Relaxed structures from a DFT study of F at the coincidence interface of Ir(111) with N-terminated TiN(111)

They can include metastable forms and reference structures, such as a clean host or a free molecule. Learned potentials proposed many of the starting structures, and made any amorphous part.

A slab (FIr93N52Ti39), relaxed in r2SCAN with the first 42 atoms held:
185
Lattice="10.8748 0 0 -5.4374 9.4178 0 0 0 32.82" pbc="T T F"
Ti 7.55 0.943 12.436
Ti 2.505 2.425 12.401
Ti 5.468 3.04 12.425
Ti 3.389 5.272 12.439
Ti 1.255 7.512 12.445
Ti 4.16 8.182 12.442
Ti -3.866 8.955 12.449
Ti 4.538 0.226 12.466
Ti -0.409 1.743 12.467
Ti 8.428 3.881 12.514
Ti 0.479 4.67 12.451
Ti 6.262 5.952 12.511
Ti -1.74 6.808 12.533
N 2.851 0.74 13.329
N 0.884 2.955 13.33
N 3.794 3.553 13.324
N 10.812 0.065 13.394
N 5.825 1.366 13.387
N 6.695 4.219 13.409
N -1.159 5.136 13.415
N 1.765 5.807 13.392
N 4.616 6.474 13.442
N -3.465 7.292 13.416
N -0.461 7.974 13.44
N 8.801 2.199 13.454
N 2.506 8.688 13.609
Ir -0.15 0.739 15.307
Ir 2.589 0.84 15.314
Ir 7.947 0.832 15.347
Ir 5.299 0.951 15.302
Ir -1.645 3.09 15.284
Ir 1.109 3.146 15.314
Ir 3.842 3.274 15.309
Ir 6.533 3.368 15.304
Ir -0.319 5.431 15.304
Ir 2.393 5.567 15.305
Ir 5.172 5.687 15.282
Ir -4.112 7.881 15.308
Ir -1.414 7.909 15.284
Ir 1.184 7.924 15.351
Ir 3.858 7.929 15.352
Ir -2.922 5.562 15.462
F 2.933 7 3.903
Ti 2.929 7.001 5.665
N 1.659 5.783 6.386
N 4.617 6.516 6.393
N 2.502 8.706 6.388
N 2.923 0.716 6.519
N 5.856 1.424 6.526
N 8.783 2.163 6.533
N 0.847 2.908 6.52
N 3.77 3.623 6.51
N 6.681 4.348 6.534
N -1.251 5.081 6.536
N -3.366 7.247 6.535
N -0.422 7.957 6.526
N 5.428 9.415 6.518
Ti 9.177 0.441 7.231
Ti 2.107 4.149 7.219
Ti 4.991 4.869 7.233
Ti 0.046 6.274 7.24
Ti 5.807 7.718 7.239
Ti 0.867 9.129 7.233
Ti 1.254 1.219 7.255
Ti 4.187 1.918 7.252
Ti 7.1 2.652 7.263
Ti -0.839 3.38 7.263
Ti -2.933 5.555 7.276
Ti -2.105 8.441 7.274
N 4.582 0.236 8.801
N 7.536 0.934 8.774
N -0.408 1.708 8.798
N 2.51 2.4 8.792
N 5.451 3.118 8.8
N 8.366 3.868 8.808
N 0.432 4.611 8.774
N 3.368 5.243 8.839
N 6.252 6.038 8.787
N -1.702 6.759 8.824
N 1.186 7.503 8.85
N 4.228 8.253 8.847
N -3.762 8.931 8.807
Ti 1.732 5.818 9.835
Ti 2.513 8.654 9.839
Ti 10.842 0.035 9.914
Ti 2.921 0.708 9.88
Ti 5.846 1.385 9.905
Ti 8.765 2.168 9.926
Ti 0.831 2.921 9.878
Ti 3.786 3.619 9.871
Ti 6.684 4.317 9.919
Ti -1.265 5.092 9.932
Ti 4.59 6.558 9.857
Ti -3.372 7.253 9.93
Ti -0.411 7.934 9.941
N 9.191 0.482 11.137
N 1.243 1.224 11.095
N 4.191 1.899 11.09
N 7.118 2.632 11.118
N -0.841 3.387 11.114
N 2.101 4.112 11.082
N 5.032 4.816 11.111
N 0.006 6.285 11.133
N 2.931 7.009 11.116
N 5.831 7.726 11.128
N -2.121 8.444 11.133
N 0.844 9.164 11.139
N -2.933 5.549 11.156
Ir 1.195 0.067 17.503
Ir 3.901 0.079 17.518
Ir 6.59 0.082 17.528
Ir 9.326 0.065 17.527
Ir -0.204 2.394 17.505
Ir 2.516 2.42 17.496
Ir 7.919 2.409 17.498
Ir 5.213 2.456 17.502
Ir -1.571 4.728 17.542
Ir 1.135 4.745 17.504
Ir 3.848 4.79 17.509
Ir 6.552 4.806 17.538
Ir -2.876 7.148 17.547
Ir -0.175 7.113 17.515
Ir 2.507 7.117 17.531
Ir 5.238 7.162 17.501
Ir 1.156 1.637 19.725
Ir 3.873 1.646 19.742
Ir 6.591 1.645 19.716
Ir 9.309 1.633 19.723
Ir -0.21 3.986 19.728
Ir 2.51 3.987 19.735
Ir 5.234 3.996 19.744
Ir 7.948 3.988 19.732
Ir -1.568 6.342 19.749
Ir 1.158 6.338 19.734
Ir 6.588 6.345 19.732
Ir 3.871 6.35 19.734
Ir -2.92 8.693 19.741
Ir -0.189 8.707 19.742
Ir 2.519 8.698 19.721
Ir 5.239 8.7 19.714
Ir -4.278 7.92 21.948
Ir -0.21 0.852 21.95
Ir 2.512 0.86 21.963
Ir 5.242 0.852 21.959
Ir 7.955 0.852 21.954
Ir -1.57 3.202 21.957
Ir 1.163 3.204 21.956
Ir 3.874 3.2 21.972
Ir 6.58 3.211 21.954
Ir -0.2 5.549 21.963
Ir -2.922 5.56 21.962
Ir 2.514 5.568 21.967
Ir 5.235 5.563 21.972
Ir -1.564 7.91 21.977
Ir 1.165 7.919 21.963
Ir 3.878 7.908 21.953
Ir 1.132 0.065 24.147
Ir 3.891 0.069 24.146
Ir 1.174 4.784 24.148
Ir -2.927 7.13 24.139
Ir -0.192 7.14 24.143
Ir 6.607 0.077 24.161
Ir 9.312 0.072 24.176
Ir -0.238 2.404 24.189
Ir 2.53 2.43 24.161
Ir 7.952 2.42 24.18
Ir 5.228 2.465 24.198
Ir -1.58 4.757 24.153
Ir 3.879 4.78 24.199
Ir 6.541 4.772 24.197
Ir 2.55 7.107 24.193
Ir 5.206 7.092 24.191
Ir 1.174 1.6 26.3
Ir 3.845 1.604 26.306
Ir 6.617 1.667 26.287
Ir 2.385 3.916 26.295
Ir -0.228 4.027 26.3
Ir 7.923 3.958 26.29
Ir -1.55 6.345 26.325
Ir 1.112 6.337 26.304
Ir 6.707 6.416 26.293
Ir -2.915 8.71 26.328
Ir -0.168 8.719 26.328
Ir 2.554 8.706 26.286
Ir 5.191 8.693 26.29

A slab (Ir93N52Ti39), relaxed in r2SCAN with the first 42 atoms held:
184
Lattice="10.8748 0 0 -5.4374 9.4178 0 0 0 32.82" pbc="T T F"
Ti 7.55 0.943 12.436
Ti 2.505 2.425 12.401
Ti 5.468 3.04 12.425
Ti 3.389 5.272 12.439
Ti 1.255 7.512 12.445
Ti 4.16 8.182 12.442
Ti -3.866 8.955 12.449
Ti 4.538 0.226 12.466
Ti -0.409 1.743 12.467
Ti 8.428 3.881 12.514
Ti 0.479 4.67 12.451
Ti 6.262 5.952 12.511
Ti -1.74 6.808 12.533
N 2.851 0.74 13.329
N 0.884 2.955 13.33
N 3.794 3.553 13.324
N 10.812 0.065 13.394
N 5.825 1.366 13.387
N 6.695 4.219 13.409
N -1.159 5.136 13.415
N 1.765 5.807 13.392
N 4.616 6.474 13.442
N -3.465 7.292 13.416
N -0.461 7.974 13.44
N 8.801 2.199 13.454
N 2.506 8.688 13.609
Ir -0.15 0.739 15.307
Ir 2.589 0.84 15.314
Ir 7.947 0.832 15.347
Ir 5.299 0.951 15.302
Ir -1.645 3.09 15.284
Ir 1.109 3.146 15.314
Ir 3.842 3.274 15.309
Ir 6.533 3.368 15.304
Ir -0.319 5.431 15.304
Ir 2.393 5.567 15.305
Ir 5.172 5.687 15.282
Ir -4.112 7.881 15.308
Ir -1.414 7.909 15.284
Ir 1.184 7.924 15.351
Ir 3.858 7.929 15.352
Ir -2.922 5.562 15.462
Ti 2.928 7.002 5.795
N 1.672 5.801 6.389
N 4.595 6.52 6.397
N 2.508 8.687 6.39
N 10.869 0.002 6.516
N 2.923 0.717 6.514
N 5.86 1.412 6.522
N 8.79 2.158 6.528
N 0.855 2.92 6.517
N 3.771 3.619 6.507
N 6.672 4.344 6.53
N -1.251 5.091 6.532
N -3.38 7.25 6.531
N -0.428 7.959 6.522
Ti 9.197 0.461 7.262
Ti 1.261 1.226 7.271
Ti 4.188 1.91 7.268
Ti 7.102 2.646 7.275
Ti -0.837 3.386 7.275
Ti 2.115 4.129 7.251
Ti 4.997 4.842 7.263
Ti -2.941 5.556 7.287
Ti 0.017 6.282 7.271
Ti 5.822 7.738 7.271
Ti -2.113 8.445 7.289
Ti 0.843 9.133 7.265
N 4.586 0.236 8.781
N 7.536 0.937 8.763
N -0.413 1.706 8.78
N 2.509 2.404 8.773
N 5.45 3.125 8.782
N 8.366 3.869 8.794
N 0.43 4.611 8.764
N 3.367 5.24 8.832
N 6.254 6.037 8.776
N -1.697 6.757 8.804
N 1.183 7.506 8.843
N 4.231 8.255 8.84
N -3.764 8.93 8.788
Ti 1.734 5.821 9.848
Ti 10.841 0.034 9.925
Ti 2.919 0.707 9.89
Ti 5.851 1.39 9.917
Ti 8.762 2.168 9.933
Ti 0.825 2.923 9.891
Ti 3.786 3.62 9.883
Ti 6.689 4.321 9.928
Ti -1.262 5.091 9.94
Ti 4.588 6.559 9.869
Ti -3.371 7.247 9.942
Ti -0.41 7.938 9.95
Ti 2.513 8.656 9.856
N 9.191 0.483 11.139
N 1.244 1.224 11.092
N 4.19 1.901 11.088
N 7.118 2.633 11.12
N -0.84 3.386 11.115
N 2.1 4.112 11.082
N 5.032 4.817 11.112
N 0.006 6.286 11.133
N 2.931 7.009 11.119
N 5.832 7.726 11.128
N -2.119 8.447 11.13
N 0.844 9.166 11.141
N -2.933 5.551 11.155
Ir 1.195 0.067 17.503
Ir 3.901 0.079 17.518
Ir 6.59 0.082 17.528
Ir 9.326 0.065 17.527
Ir -0.204 2.394 17.506
Ir 2.516 2.42 17.496
Ir 7.919 2.409 17.498
Ir 5.213 2.456 17.503
Ir -1.57 4.728 17.542
Ir 1.135 4.745 17.504
Ir 3.848 4.79 17.509
Ir 6.552 4.806 17.538
Ir -2.876 7.148 17.547
Ir -0.175 7.113 17.514
Ir 2.507 7.117 17.531
Ir 5.238 7.162 17.5
Ir 1.156 1.637 19.725
Ir 3.873 1.646 19.742
Ir 6.591 1.645 19.716
Ir 9.309 1.633 19.723
Ir -0.21 3.986 19.728
Ir 2.51 3.987 19.735
Ir 5.234 3.996 19.744
Ir 7.948 3.988 19.732
Ir -1.568 6.342 19.748
Ir 1.158 6.338 19.734
Ir 6.588 6.345 19.732
Ir 3.871 6.35 19.734
Ir -2.92 8.693 19.741
Ir -0.189 8.707 19.742
Ir 2.519 8.698 19.721
Ir 5.239 8.7 19.714
Ir -4.278 7.92 21.948
Ir -0.21 0.852 21.95
Ir 2.512 0.86 21.963
Ir 5.243 0.852 21.958
Ir 7.955 0.852 21.954
Ir -1.569 3.202 21.957
Ir 1.163 3.204 21.956
Ir 3.874 3.2 21.972
Ir 6.58 3.211 21.954
Ir -0.2 5.549 21.963
Ir -2.922 5.56 21.962
Ir 2.514 5.568 21.967
Ir 5.235 5.563 21.972
Ir -1.564 7.91 21.977
Ir 1.165 7.919 21.963
Ir 3.878 7.908 21.953
Ir 1.133 0.065 24.147
Ir 3.891 0.069 24.146
Ir 1.174 4.784 24.148
Ir -2.926 7.13 24.139
Ir -0.192 7.14 24.143
Ir 6.608 0.077 24.161
Ir 9.312 0.072 24.175
Ir -0.237 2.404 24.189
Ir 2.531 2.43 24.16
Ir 7.952 2.42 24.18
Ir 5.228 2.465 24.197
Ir -1.58 4.757 24.153
Ir 3.879 4.781 24.199
Ir 6.541 4.772 24.197
Ir 2.55 7.107 24.193
Ir 5.206 7.092 24.192
Ir 1.175 1.6 26.3
Ir 3.845 1.604 26.306
Ir 6.617 1.668 26.287
Ir 2.385 3.916 26.294
Ir -0.227 4.027 26.299
Ir 7.924 3.957 26.29
Ir -1.55 6.345 26.325
Ir 1.113 6.336 26.304
Ir 6.707 6.416 26.292
Ir -2.915 8.71 26.328
Ir -0.168 8.719 26.328
Ir 2.554 8.705 26.286
Ir 5.191 8.694 26.29

A slab (FIr93N52Ti39), relaxed in r2SCAN with the first 42 atoms held:
185
Lattice="10.8748 0 0 -5.4374 9.4178 0 0 0 32.82" pbc="T T F"
Ti 7.55 0.943 12.436
Ti 2.505 2.425 12.401
Ti 5.468 3.04 12.425
Ti 3.389 5.272 12.439
Ti 1.255 7.512 12.445
Ti 4.16 8.182 12.442
Ti -3.866 8.955 12.449
Ti 4.538 0.226 12.466
Ti -0.409 1.743 12.467
Ti 8.428 3.881 12.514
Ti 0.479 4.67 12.451
Ti 6.262 5.952 12.511
Ti -1.74 6.808 12.533
N 2.851 0.74 13.329
N 0.884 2.955 13.33
N 3.794 3.553 13.324
N 10.812 0.065 13.394
N 5.825 1.366 13.387
N 6.695 4.219 13.409
N -1.159 5.136 13.415
N 1.765 5.807 13.392
N 4.616 6.474 13.442
N -3.465 7.292 13.416
N -0.461 7.974 13.44
N 8.801 2.199 13.454
N 2.506 8.688 13.609
Ir -0.15 0.739 15.307
Ir 2.589 0.84 15.314
Ir 7.947 0.832 15.347
Ir 5.299 0.951 15.302
Ir -1.645 3.09 15.284
Ir 1.109 3.146 15.314
Ir 3.842 3.274 15.309
Ir 6.533 3.368 15.304
Ir -0.319 5.431 15.304
Ir 2.393 5.567 15.305
Ir 5.172 5.687 15.282
Ir -4.112 7.881 15.308
Ir -1.414 7.909 15.284
Ir 1.184 7.924 15.351
Ir 3.858 7.929 15.352
Ir -2.922 5.562 15.462
F 4.186 1.92 3.898
Ti 4.182 1.925 5.66
N 2.914 0.707 6.385
N 5.868 1.439 6.391
N 3.762 3.635 6.378
N 0.004 0.006 6.529
N 8.761 2.184 6.535
N 0.831 2.894 6.512
N 6.691 4.345 6.524
N -1.26 5.072 6.537
N 1.67 5.776 6.527
N 4.608 6.507 6.531
N -3.332 7.249 6.536
N -0.42 7.964 6.524
N 2.496 8.693 6.528
Ti 1.298 1.213 7.221
Ti 7.049 2.643 7.239
Ti 2.126 4.063 7.218
Ti 5 4.787 7.227
Ti -2.077 8.497 7.236
Ti 0.806 9.204 7.231
Ti 9.195 0.487 7.259
Ti -0.854 3.376 7.275
Ti -2.928 5.564 7.287
Ti 0.009 6.262 7.279
Ti 2.928 6.997 7.256
Ti 5.862 7.73 7.266
N 4.61 0.167 8.845
N 7.501 0.968 8.775
N -0.44 1.698 8.799
N 2.442 2.429 8.832
N 5.493 3.182 8.845
N 8.374 3.878 8.824
N 0.398 4.593 8.808
N 3.356 5.279 8.763
N 6.294 6.044 8.818
N -1.678 6.747 8.827
N 1.257 7.466 8.803
N 4.18 8.206 8.794
N -3.748 8.944 8.774
Ti 2.94 0.733 9.812
Ti 5.816 1.411 9.835
Ti 3.787 3.586 9.8
Ti 10.831 0.042 9.907
Ti 8.738 2.172 9.932
Ti 0.818 2.911 9.883
Ti 6.697 4.34 9.924
Ti -1.251 5.073 9.935
Ti 1.716 5.792 9.907
Ti 4.634 6.54 9.922
Ti -3.345 7.256 9.931
Ti -0.406 7.934 9.935
Ti 2.5 8.671 9.908
N 9.189 0.478 11.134
N 1.231 1.207 11.086
N 4.182 1.916 11.06
N 7.114 2.633 11.128
N -0.856 3.385 11.131
N 2.102 4.108 11.084
N 5.029 4.831 11.109
N 0.021 6.278 11.139
N 2.934 7.005 11.132
N 5.838 7.734 11.122
N -2.101 8.444 11.124
N 0.846 9.164 11.135
N -2.924 5.564 11.174
Ir 1.195 0.067 17.503
Ir 3.901 0.079 17.517
Ir 6.59 0.082 17.528
Ir 9.326 0.065 17.527
Ir -0.204 2.394 17.505
Ir 2.516 2.421 17.495
Ir 7.919 2.41 17.498
Ir 5.213 2.456 17.502
Ir -1.571 4.728 17.542
Ir 1.135 4.746 17.503
Ir 3.849 4.791 17.509
Ir 6.552 4.806 17.538
Ir -2.876 7.149 17.546
Ir -0.175 7.114 17.514
Ir 2.507 7.117 17.532
Ir 5.238 7.162 17.5
Ir 1.156 1.637 19.724
Ir 3.872 1.646 19.742
Ir 6.591 1.646 19.715
Ir 9.309 1.633 19.722
Ir -0.21 3.986 19.727
Ir 2.509 3.987 19.735
Ir 5.234 3.997 19.743
Ir 7.948 3.989 19.732
Ir -1.568 6.342 19.748
Ir 1.158 6.338 19.734
Ir 6.588 6.346 19.731
Ir 3.871 6.351 19.733
Ir -2.92 8.693 19.739
Ir -0.189 8.707 19.741
Ir 2.518 8.699 19.721
Ir 5.239 8.7 19.713
Ir -0.21 0.852 21.949
Ir -4.278 7.921 21.947
Ir 2.512 0.86 21.962
Ir 5.242 0.852 21.957
Ir 7.955 0.852 21.953
Ir -1.57 3.203 21.956
Ir 1.163 3.205 21.954
Ir 3.874 3.2 21.971
Ir 6.58 3.211 21.952
Ir -0.2 5.549 21.961
Ir -2.922 5.56 21.961
Ir 2.513 5.569 21.966
Ir 5.235 5.563 21.971
Ir -1.564 7.911 21.976
Ir 1.165 7.92 21.962
Ir 3.877 7.908 21.953
Ir 1.132 0.065 24.145
Ir 3.891 0.069 24.144
Ir 1.174 4.784 24.147
Ir -2.927 7.13 24.138
Ir -0.192 7.14 24.141
Ir 6.607 0.077 24.159
Ir 9.312 0.072 24.174
Ir -0.238 2.404 24.187
Ir 2.53 2.43 24.16
Ir 7.952 2.42 24.178
Ir 5.228 2.465 24.196
Ir -1.58 4.757 24.152
Ir 3.879 4.781 24.198
Ir 6.54 4.772 24.196
Ir 2.55 7.107 24.193
Ir 5.206 7.092 24.19
Ir 1.173 1.599 26.298
Ir 3.844 1.604 26.305
Ir 6.619 1.667 26.285
Ir 2.385 3.916 26.293
Ir -0.228 4.027 26.299
Ir 7.922 3.958 26.289
Ir -1.551 6.344 26.323
Ir 1.112 6.338 26.302
Ir 6.706 6.417 26.291
Ir -2.915 8.711 26.327
Ir -0.168 8.72 26.327
Ir 2.554 8.707 26.285
Ir 5.191 8.693 26.288
